Relaxed crystal structures

BaThI6 (P-31c), relaxed in r2SCAN+rVV10:
{"group": "P-31c", "cell": {"a": 7.812, "c": 14.715}, "sites": [["Ba", "2b", 0, 0, 0], ["Th", "2c", "1/3", "2/3", 0.25], ["I", "12i", 0.3641, 0.3603, 0.1309]]}

RaThBr6 (R-3), relaxed in r2SCAN+rVV10:
{"group": "R-3", "cell": {"a": 9.98, "c": 9.467}, "sites": [["Ra", "3b", 0, 0, 0.5], ["Th", "3a", 0, 0, 0], ["Br", "18f", 0.1924, 0.2424, 0.1872]]}

RaThBr6 (R-3), relaxed in r2SCAN:
{"group": "R-3", "cell": {"a": 10.17, "c": 9.51}, "sites": [["Ra", "3b", 0, 0, 0.5], ["Th", "3a", 0, 0, 0], ["Br", "18f", 0.1877, 0.2395, 0.1864]]}

RaThBr6 (P42/mcm), relaxed in r2SCAN+rVV10:
{"group": "P4_2/mcm", "cell": {"a": 7.14, "c": 12.304}, "sites": [["Ra", "2d", 0.5, 0.5, 0.25], ["Th", "2a", 0, 0, 0], ["Br", "4i", 0.2867, 0.2867, 0], ["Br", "8o", 0.2025, 0.2025, 0.3432]]}

SrThI6 (P-31c), relaxed in r2SCAN+rVV10:
{"group": "P-31c", "cell": {"a": 7.683, "c": 14.311}, "sites": [["Sr", "2b", 0, 0, 0], ["Th", "2c", "1/3", "2/3", 0.25], ["I", "12i", 0.3545, 0.349, 0.128]]}

RaThBr6 (P-31c), relaxed in r2SCAN+rVV10:
{"group": "P-31c", "cell": {"a": 7.252, "c": 14.244}, "sites": [["Ra", "2b", 0, 0, 0], ["Th", "2c", "1/3", "2/3", 0.25], ["Br", "12i", 0.37, 0.3672, 0.1344]]}

RaThBr6 (C2/c), relaxed in r2SCAN+rVV10:
{"group": "C2/c", "cell": {"a": 11.133, "b": 9.085, "c": 11.819, "beta": 91.63}, "sites": [["Ra", "4e", 0, -0.0258, 0.25], ["Th", "4c", 0.25, 0.25, 0], ["Br", "8f", 0.1773, 0.2882, 0.2275], ["Br", "8f", 0.3316, 0.5463, 1.0025], ["Br", "8f", 0.4743, 0.1631, 0.093]]}

CsTaCl6 (C2/c), relaxed in r2SCAN+rVV10:
{"group": "C2/c", "cell": {"a": 12.086, "b": 6.233, "c": 12.193, "beta": 101.38}, "sites": [["Cs", "4e", 0, 0.1066, 0.25], ["Ta", "4c", 0.25, 0.25, 0], ["Cl", "8f", 0.2143, 0.4162, 0.1634], ["Cl", "8f", 0.3487, 0.5583, 0.9618], ["Cl", "8f", 0.4199, 0.1071, 0.1034]]}
